Relaxed structures: In0.0625Ga0.9375As/Al0.0625Ga0.9375As0.5625Sb0.4375 on GaAs(001)

Each layer is strained to the substrate's lattice, and an alloy is one quasirandom cell.

A superlattice of the two layers (Al2As39Ga44In2Sb9), relaxed in r2SCAN:
96
Lattice="7.9917 0 0 0 7.9917 0 0 0 35.2056" pbc="T T T"
Ga 4.022 0.005 0.678
In 7.965 0.069 0.737
Ga 0 3.93 0.703
Ga 3.998 3.994 0.655
As 2.01 3.976 2.112
As 5.982 3.979 2.118
As 2.103 0.005 2.19
As 5.885 0.006 2.24
Ga 2.034 2.008 3.586
Ga 5.959 2.02 3.602
Ga 2.013 5.973 3.559
Ga 5.978 5.963 3.578
As 0.004 1.999 4.978
As 3.992 2.012 5.04
As 0.003 5.989 4.977
As 3.991 5.974 5.006
Ga 0.002 3.994 6.41
Ga 3.993 4.002 6.433
Ga 0 7.991 6.408
Ga 3.995 7.982 6.427
As 2.005 3.997 7.829
As 5.985 3.997 7.829
As 1.994 7.989 7.848
As 5.997 7.988 7.847
Ga 2.012 2.012 9.255
Ga 5.98 2.01 9.259
Ga 2.011 5.978 9.257
Ga 5.981 5.98 9.261
As 0.003 2.085 10.635
As 0.003 5.903 10.632
As 3.992 1.997 10.713
As 3.992 5.994 10.713
Ga 0.001 3.997 12.144
Ga 3.995 3.995 12.147
In 0.016 7.987 12.149
Ga 3.985 -0.001 12.151
As 1.997 3.997 13.583
As 5.994 3.998 13.576
As 5.904 7.986 13.635
As 2.091 7.986 13.687
Ga 2.007 2.024 15.048
Ga 5.985 2 15.006
Ga 5.972 5.989 15.024
Ga 2.017 5.962 15.062
As 4.017 2.008 16.446
As 7.971 1.989 16.446
As 7.97 6.003 16.447
As 4.014 5.975 16.489
Ga 4.001 0.018 17.879
Ga 4.076 3.967 17.876
Ga 7.896 3.997 17.854
Al 7.987 7.991 17.895
As 2.008 0.022 19.312
As 5.985 0.01 19.313
Sb 1.992 3.985 19.384
As 5.985 3.974 19.379
Ga 5.931 6.02 20.745
Ga 5.991 1.956 20.812
Ga 2.081 6.12 20.823
Ga 1.997 1.883 20.89
As 4.011 1.945 22.274
As 7.974 1.911 22.283
Sb 7.983 6.037 22.334
As 4.023 6.058 22.271
Ga 3.999 4.003 23.596
Ga 0.002 3.856 23.715
Ga 4.01 0.01 23.797
Ga 7.98 0.099 23.921
As 2.032 0.051 25.291
As 5.96 0.05 25.285
Sb 2.038 3.965 25.278
Sb 5.959 3.965 25.283
Ga 1.991 6.096 26.75
Ga 5.999 6.113 26.733
Ga 2.102 1.917 26.873
Ga 5.896 1.895 26.854
As 4.013 1.912 28.376
Sb 7.981 1.942 28.397
Sb 4.008 6.043 28.361
Sb 7.977 6.071 28.389
Ga 4.073 3.877 29.782
Ga 7.881 4.006 29.94
Ga 3.995 0.083 29.99
Al 0.004 0.011 30.143
Sb 2.047 3.973 31.377
As 5.913 3.962 31.379
As 5.945 0.038 31.479
As 2.048 0.051 31.495
Ga 5.855 5.969 32.804
Ga 5.958 2.029 32.924
Ga 2.153 6.062 32.892
Ga 2.02 1.965 33.012
As 7.965 2.076 34.336
Sb 7.978 5.923 34.277
As 4.012 1.992 34.438
As 4.027 6.005 34.432
